Relaxed structures from a DFT study of these cases:
- an S vacancy with added 2 F near the interface of amorphous SiO2 on monolayer MoS2
- an S vacancy near the interface of amorphous SiO2 on monolayer MoS2

They can include metastable forms and reference structures, such as a clean host or a free molecule. Learned potentials proposed many of the starting structures, and made any amorphous part.

A periodic cell (FH8Mo16O86S32Si41, charge -3), relaxed in HSE06+D3(BJ):
184
Lattice="12.6898 0 0 0 10.9897 0 0 0 22.2049" pbc="T T T"
S 0.788 0.218 1.204
S 11.828 3.087 1.202
S 7.13 0.314 1.315
S 10.304 0.285 1.276
S 3.976 0.359 1.335
S 5.54 3.043 1.325
S 2.391 3.061 1.31
S 8.71 3.061 1.289
S 0.853 5.78 1.339
S 3.951 5.794 1.332
S 7.131 5.801 1.331
S 10.338 5.795 1.322
S 2.399 8.537 1.349
S 8.738 8.55 1.311
S 11.909 8.49 1.31
S 5.558 8.578 1.321
Mo 0.719 2.093 2.614
Mo 10.311 2.141 2.795
Mo 8.741 4.881 2.841
Mo 11.914 4.862 2.828
Mo 7.149 7.647 2.843
Mo 2.369 10.4 2.831
Mo 8.726 10.377 2.833
Mo 11.909 10.351 2.792
Mo 7.156 2.146 2.85
Mo 3.966 2.191 2.88
Mo 2.426 4.851 2.889
Mo 5.559 4.886 2.856
Mo 0.811 7.608 2.869
Mo 3.992 7.643 2.86
Mo 10.32 7.62 2.852
Mo 5.549 10.409 2.867
S 10.337 0.301 4.326
S 0.791 0.396 4.298
S 11.986 3.007 4.298
F 2.809 3.29 4.281
S 3.917 0.349 4.386
S 7.154 0.315 4.392
S 5.585 3.06 4.395
S 8.766 3.05 4.375
S 0.805 5.743 4.401
S 3.992 5.821 4.4
S 7.157 5.808 4.382
S 10.336 5.78 4.38
S 2.392 8.572 4.386
S 5.574 8.566 4.388
S 8.733 8.553 4.378
S 11.912 8.553 4.384
H 10.953 0.827 6.931
O 10.817 1.773 6.991
O 4.935 10.035 7.013
H 3.953 10.194 7.016
S 1.894 10.422 7.248
O 9.402 8.725 7.532
H 10.117 8.075 7.622
O 11.414 4.164 7.74
O 0.669 2.256 7.753
H 12.183 7.106 7.899
Si 11.788 2.592 8
O 11.285 6.793 8.024
O 7.169 9.758 8.333
Si 1.679 1.098 8.404
Si 5.599 10.089 8.464
O 3.12 1.847 8.755
Si 11.086 5.352 8.78
Si 8.454 8.925 8.816
O 5.43 0.558 9.158
O 9.53 5.343 9.256
O 7.982 7.486 9.423
O 11.4 2.293 9.537
O 5.265 3.165 9.511
O 4.943 8.968 9.451
Si 4.463 1.767 9.612
O 6.892 5.074 9.559
O 1.019 0.754 9.855
Si 8.185 5.976 9.898
O 12.087 5.289 10.03
O 9.201 9.714 9.994
Si 5.643 4.456 10.377
O 4.461 5.535 10.423
O 11.414 0.092 10.544
O 1.892 5.394 10.542
Si 12.453 1.517 10.569
O 0.679 3.052 10.75
Si 0.542 4.591 10.949
Si 4.246 8.867 10.882
O 3.183 7.668 10.955
Si 9.955 10.723 10.987
O 9.015 1.083 11.145
O 4.251 1.642 11.227
Si 3.168 6.081 11.194
O 3.405 10.193 11.227
O 8.198 5.873 11.522
O 5.879 4.184 11.977
O 5.42 8.698 12.02
Si 3.731 0.461 12.178
O 12.498 1.424 12.245
O 10.59 5.771 12.188
O 9.144 3.465 12.322
Si 8.573 1.949 12.417
O 6.953 1.968 12.521
O 0.283 5.016 12.534
Si 9.177 5.077 12.502
O 9.891 9.993 12.475
O 0.783 9.974 12.703
O 3.161 5.819 12.811
O 2.42 0.987 12.93
O 12.423 7.579 12.928
Si 0.865 0.574 13.047
Si 11.891 6.064 13.08
Si 6.045 3.125 13.17
O 4.856 10.922 13.244
Si 5.836 9.631 13.278
O 7.383 10.06 13.268
Si 0.671 8.679 13.624
O 9.036 1.113 13.746
Si 8.905 10.475 13.651
O 4.656 2.627 13.857
O 2.15 8.043 13.859
O 8.871 5.404 14.047
Si 2.75 6.576 14.17
O 6.871 3.715 14.455
O 0.503 0.773 14.613
O 11.395 5.936 14.63
O 5.648 8.788 14.642
O 1.612 5.846 15.092
O 4.105 6.689 15.059
O 0.073 9.177 15.065
O 9.324 9.827 15.063
Si 9.884 5.882 15.199
Si 4.061 2.68 15.364
O 2.83 3.688 15.412
O 9.241 7.273 15.706
Si 4.902 7.904 15.746
Si 0.268 10.641 15.724
O 3.547 1.249 15.903
Si 6.765 3.496 16.052
Si 1.822 4.669 16.177
Si 9.204 8.781 16.266
O 5.204 3.245 16.37
O 9.92 4.805 16.404
O 3.86 8.852 16.545
O 11.7 0.155 16.567
O 7.6 2.189 16.557
O 0.514 3.809 16.65
O 1.563 10.619 16.689
O 5.975 7.356 16.847
O 7.366 4.746 16.902
Si 2.652 0.729 17.143
O 7.839 9.116 17.096
O 10.478 8.866 17.239
Si 8.844 4.746 17.605
O 2.444 5.279 17.554
O 9.598 0.97 17.8
O 1.899 1.949 17.875
Si 6.684 8.34 17.943
Si 11.167 0.7 17.973
Si 8.348 1.953 17.977
Si 0.608 2.92 18.025
Si 3.892 9.355 18.084
O 3.601 10.94 18.186
O 11.977 2.054 18.35
O 8.954 3.386 18.464
O 9.181 5.993 18.533
O 12.657 8.316 18.593
O 5.434 9.164 18.587
Si 11.163 8.936 18.694
O 2.739 8.544 18.867
O 7.261 1.361 19.01
Si 2.061 5.123 19.134
O 11.317 10.514 19.084
O 0.921 3.954 19.229
O 7.444 7.72 19.221
Si 1.308 8.078 19.494
O 1.428 6.482 19.715
Si 8.888 7.111 19.656
O 10.137 8.154 19.68
H 7.491 1.204 19.925
O 3.414 4.73 19.914
O 1.003 8.9 20.832
H 3.424 4.747 20.874
O 8.8 6.466 21.106
H 7.972 6.222 21.532
H 1.597 8.842 21.592

A periodic cell (FH8Mo16O86S32Si41, charge -4, net moment 1 μB), relaxed in HSE06+D3(BJ):
184
Lattice="12.6898 0 0 0 10.9897 0 0 0 22.2049" pbc="T T T"
S 0.829 0.247 1.13
S 11.855 3.119 1.127
S 7.165 0.319 1.223
S 10.338 0.312 1.194
S 4.013 0.351 1.235
S 2.433 3.087 1.235
S 5.597 3.055 1.238
S 8.744 3.087 1.204
S 0.816 5.836 1.222
S 10.35 5.828 1.245
S 11.919 8.523 1.23
S 5.585 8.571 1.229
S 8.759 8.56 1.226
S 3.981 5.773 1.256
S 7.16 5.824 1.255
S 2.42 8.55 1.269
Mo 0.74 2.127 2.541
Mo 10.34 2.169 2.711
Mo 8.757 10.393 2.744
Mo 11.938 10.378 2.71
Mo 4.052 2.165 2.79
Mo 7.198 2.15 2.761
Mo 2.317 4.906 2.783
Mo 5.622 4.871 2.778
Mo 8.763 4.909 2.765
Mo 11.918 4.904 2.753
Mo 0.812 7.632 2.786
Mo 4.016 7.645 2.763
Mo 10.337 7.649 2.776
Mo 7.171 7.661 2.768
Mo 2.41 10.415 2.751
Mo 5.578 10.401 2.773
S 10.366 0.327 4.238
S 0.827 0.425 4.212
S 12.008 3.04 4.22
F 2.92 3.28 4.164
S 3.968 0.34 4.306
S 7.184 0.316 4.296
S 5.646 3.052 4.313
S 8.796 3.068 4.289
S 3.978 5.803 4.277
S 7.184 5.825 4.312
S 10.345 5.811 4.307
S 2.422 8.575 4.291
S 5.586 8.565 4.304
S 8.753 8.579 4.299
S 11.93 8.586 4.306
S 0.776 5.792 4.356
H 11.148 0.881 6.658
O 10.824 1.704 7.025
O 4.974 10.064 7.04
H 3.993 10.223 7.01
S 1.932 10.415 7.31
H 11.999 6.817 7.366
H 10.087 8.075 7.625
O 9.378 8.735 7.567
O 0.665 2.231 7.797
O 11.388 4.114 7.765
O 11.235 6.731 7.939
Si 11.779 2.544 8.02
O 7.168 9.786 8.428
Si 1.682 1.08 8.451
Si 5.592 10.104 8.505
O 3.102 1.865 8.828
Si 11.066 5.33 8.765
Si 8.45 8.927 8.859
O 5.408 0.558 9.229
O 9.525 5.345 9.297
O 7.962 7.483 9.446
O 4.915 8.974 9.476
O 11.383 2.267 9.565
O 5.255 3.161 9.586
O 6.882 5.063 9.596
Si 4.444 1.768 9.677
O 1.016 0.753 9.911
Si 8.173 5.976 9.918
O 12.08 5.31 10.015
O 9.221 9.674 10.055
Si 5.641 4.457 10.434
O 1.896 5.394 10.546
O 4.467 5.543 10.489
O 11.416 0.088 10.621
Si 12.444 1.52 10.605
O 0.652 3.068 10.767
Si 0.529 4.612 10.938
Si 4.232 8.872 10.91
O 3.173 7.671 11.002
Si 9.955 10.705 11.038
O 8.999 1.058 11.181
Si 3.154 6.082 11.228
O 4.234 1.641 11.296
O 3.39 10.191 11.281
O 8.178 5.881 11.544
O 5.886 4.188 12.038
O 5.418 8.705 12.039
Si 3.716 0.453 12.238
O 10.575 5.752 12.187
O 12.503 1.452 12.287
O 9.116 3.457 12.333
Si 8.554 1.937 12.441
O 6.933 1.951 12.545
O 0.281 5.053 12.524
Si 9.157 5.07 12.508
O 9.884 9.988 12.536
O 0.762 9.983 12.749
O 3.12 5.813 12.845
O 12.375 7.602 12.944
O 2.41 0.975 13.004
Si 0.846 0.582 13.096
Si 11.871 6.075 13.074
Si 6.041 3.109 13.215
Si 5.829 9.618 13.31
O 7.373 10.062 13.309
O 4.842 10.905 13.302
Si 0.631 8.683 13.66
Si 8.892 10.479 13.701
O 9.018 1.118 13.781
O 4.648 2.626 13.906
O 2.099 8.025 13.903
O 8.851 5.409 14.049
Si 2.713 6.562 14.209
O 6.886 3.662 14.505
O 11.386 5.928 14.623
O 0.46 0.777 14.657
O 5.655 8.745 14.658
O 1.591 5.825 15.144
O 4.075 6.681 15.086
O 0.033 9.181 15.103
O 9.299 9.843 15.121
Si 9.876 5.88 15.193
Si 4.056 2.673 15.415
O 2.827 3.682 15.473
O 9.251 7.28 15.696
Si 4.892 7.884 15.77
Si 0.238 10.642 15.769
O 3.543 1.24 15.947
Si 6.769 3.472 16.105
Si 1.815 4.659 16.241
Si 9.182 8.77 16.304
O 5.205 3.232 16.416
O 9.912 4.777 16.372
O 3.864 8.86 16.55
O 11.681 0.151 16.632
O 7.598 2.18 16.651
O 0.512 3.793 16.716
O 1.548 10.616 16.713
O 7.366 4.743 16.922
O 5.947 7.323 16.879
O 7.804 9.077 17.119
Si 2.643 0.713 17.183
O 10.436 8.862 17.297
Si 8.859 4.767 17.595
O 2.437 5.273 17.612
O 9.597 0.992 17.891
O 1.904 1.933 17.923
Si 11.162 0.691 18.049
Si 6.659 8.301 17.984
Si 8.362 1.992 18.073
Si 0.617 2.905 18.096
Si 3.872 9.327 18.103
O 3.587 10.912 18.219
O 11.992 2.034 18.423
O 9.216 6.077 18.419
O 8.987 3.437 18.495
O 12.614 8.287 18.616
O 5.407 9.126 18.619
O 2.703 8.501 18.838
Si 11.126 8.916 18.754
O 7.29 1.445 19.139
O 11.301 10.492 19.144
Si 2.061 5.127 19.202
O 0.941 3.937 19.292
O 7.425 7.691 19.261
Si 1.278 8.07 19.51
Si 8.875 7.061 19.655
O 10.096 8.141 19.742
O 1.391 6.479 19.755
O 3.422 4.775 19.978
H 7.489 1.396 20.075
O 1.004 8.952 20.808
H 3.471 4.865 20.936
O 8.773 6.162 20.95
H 8.083 6.199 21.629
H 1.576 8.892 21.589

A periodic cell (H8Mo16O86S32Si41), relaxed in r2SCAN+rVV10:
183
Lattice="12.6898 0 0 0 10.9897 0 0 0 22.2049" pbc="T T T"
S 0.229 2.675 1.488
S 3.397 2.675 1.488
S 6.572 2.672 1.49
S 9.743 2.669 1.487
S 1.816 5.423 1.495
S 4.983 5.419 1.501
S 8.151 5.414 1.502
S 11.333 5.419 1.493
S 0.221 8.155 1.511
S 3.414 8.156 1.512
S 6.568 8.163 1.502
S 9.741 8.175 1.504
S 1.818 10.913 1.491
S 4.983 10.909 1.489
S 8.153 10.91 1.494
S 11.326 10.907 1.492
Mo 1.817 1.753 3.045
Mo 4.984 1.756 3.041
Mo 8.158 1.754 3.047
Mo 11.329 1.756 3.039
Mo 0.226 4.509 3.05
Mo 9.749 4.499 3.046
Mo 0.233 9.997 3.046
Mo 3.397 4.501 3.053
Mo 6.567 4.498 3.055
Mo 1.82 7.247 3.061
Mo 4.986 7.244 3.066
Mo 8.162 7.249 3.054
Mo 11.322 7.245 3.057
Mo 3.4 9.996 3.053
Mo 6.568 10.001 3.054
Mo 9.735 9.994 3.056
S 0.231 2.676 4.59
S 3.4 2.666 4.606
S 6.569 2.664 4.606
S 9.745 2.669 4.604
S 1.811 5.416 4.615
S 4.983 5.408 4.617
S 8.161 5.412 4.607
S 11.326 5.414 4.606
S 0.225 8.166 4.609
S 3.4 8.168 4.621
S 6.578 8.163 4.607
S 9.739 8.161 4.617
S 1.813 10.915 4.609
S 4.98 10.927 4.6
S 8.151 10.918 4.612
S 11.33 10.903 4.586
H 11.849 1.198 6.426
H 5.723 8.708 6.912
O 5.484 9.531 7.349
O 11.854 1.274 7.386
O 11.877 6.583 7.643
O 11.764 3.969 7.68
H 11.064 9.899 7.732
H 11.459 7.451 7.765
O 1.422 2.72 7.922
O 10.577 9.074 7.855
O 8.047 9.901 8.047
Si 12.479 2.589 8.1
Si 6.489 10.115 8.469
Si 11.634 5.315 8.595
O 6.085 0.673 8.681
Si 9.245 9.107 8.799
O 3.907 2.166 8.863
O 8.847 7.575 9.091
Si 2.352 2.361 9.215
O 10.141 5.306 9.248
O 6.32 3.151 9.437
Si 5.37 1.855 9.504
O 7.416 5.442 9.481
O 12.217 2.304 9.691
O 0.105 5.192 9.728
O 1.741 0.952 9.807
Si 8.85 6.123 9.786
O 6.363 9.333 9.876
O 9.565 9.821 10.205
O 2.121 3.521 10.342
Si 6.343 4.529 10.276
O 4.851 5.136 10.26
O 2.46 6.112 10.443
Si 0.268 1.107 10.496
O 12.013 10.781 10.451
Si 1.377 4.928 10.674
O 4.542 7.655 10.702
Si 3.949 6.213 11.046
O 5.228 1.558 11.091
Si 5.362 8.964 11.073
Si 10.525 10.728 11.103
O 9.926 1.253 11.166
O 4.286 10.15 11.309
O 8.914 6.106 11.407
O 6.68 4.383 11.864
O 0.561 1.504 12.043
O 11.36 6.026 11.99
Si 4.567 0.525 12.139
O 9.949 3.697 12.195
O 0.981 5.029 12.265
O 7.789 2.159 12.42
Si 9.414 2.179 12.395
Si 9.95 5.323 12.361
O 6.28 8.769 12.399
O 1.561 10.108 12.528
O 10.57 10.135 12.616
O 3.189 1.171 12.672
O 3.938 5.984 12.662
O 0.652 7.645 12.754
Si 1.664 0.698 12.909
Si 0.003 6.17 12.893
Si 6.867 3.323 13.063
O 5.594 0.117 13.332
Si 1.511 8.8 13.473
O 8.124 10.366 13.544
Si 6.602 9.853 13.568
O 5.464 2.811 13.705
O 3.03 8.252 13.699
O 9.87 1.385 13.756
Si 9.669 10.751 13.832
O 9.672 5.639 13.912
Si 3.593 6.765 14.038
O 7.686 3.93 14.335
O 12.218 6.028 14.442
O 1.292 0.904 14.46
O 2.411 6.04 14.909
O 4.953 6.867 14.929
O 0.881 9.304 14.897
O 6.352 9.14 14.986
Si 10.713 6.082 15.06
Si 4.871 2.87 15.219
O 3.635 3.876 15.236
O 10.152 10.144 15.231
O 10.138 7.519 15.529
Si 1.095 10.757 15.595
O 4.365 1.423 15.723
Si 7.58 3.696 15.936
Si 5.629 7.996 15.868
Si 2.615 4.854 16
O 6.009 3.433 16.24
O 10.73 5.034 16.29
Si 10.055 8.935 16.293
O 8.427 2.384 16.407
O 12.562 0.247 16.494
O 1.322 3.973 16.477
O 2.438 10.732 16.49
O 4.476 8.717 16.747
O 8.173 4.944 16.794
O 6.738 7.423 16.924
Si 3.49 0.871 16.967
O 8.677 9.153 17.143
O 11.344 8.941 17.253
O 3.249 5.481 17.362
Si 9.656 4.952 17.498
O 10.42 1.15 17.615
O 2.714 2.087 17.693
Si 9.18 2.144 17.837
Si 11.979 0.861 17.861
Si 1.43 3.078 17.853
O 4.474 0.125 18.006
Si 7.48 8.427 17.987
O 0.107 2.223 18.203
Si 4.668 9.51 18.151
O 9.774 3.577 18.339
O 9.969 6.209 18.438
O 6.255 9.354 18.565
Si 11.968 9.113 18.729
H 7.581 0.866 18.786
O 0.788 8.522 18.753
O 8.156 1.614 18.968
Si 2.92 5.284 18.955
O 12.083 10.717 19.03
O 1.783 4.11 19.052
O 3.522 8.947 19.137
O 8.212 7.833 19.304
H 4.764 4.142 19.506
O 2.351 6.635 19.603
Si 9.7 7.251 19.647
Si 2.144 8.236 19.626
O 10.917 8.341 19.714
O 4.262 4.913 19.778
O 9.701 6.538 21.089
O 1.919 8.812 21.117
H 8.939 6.02 21.364
H 1.154 8.507 21.619
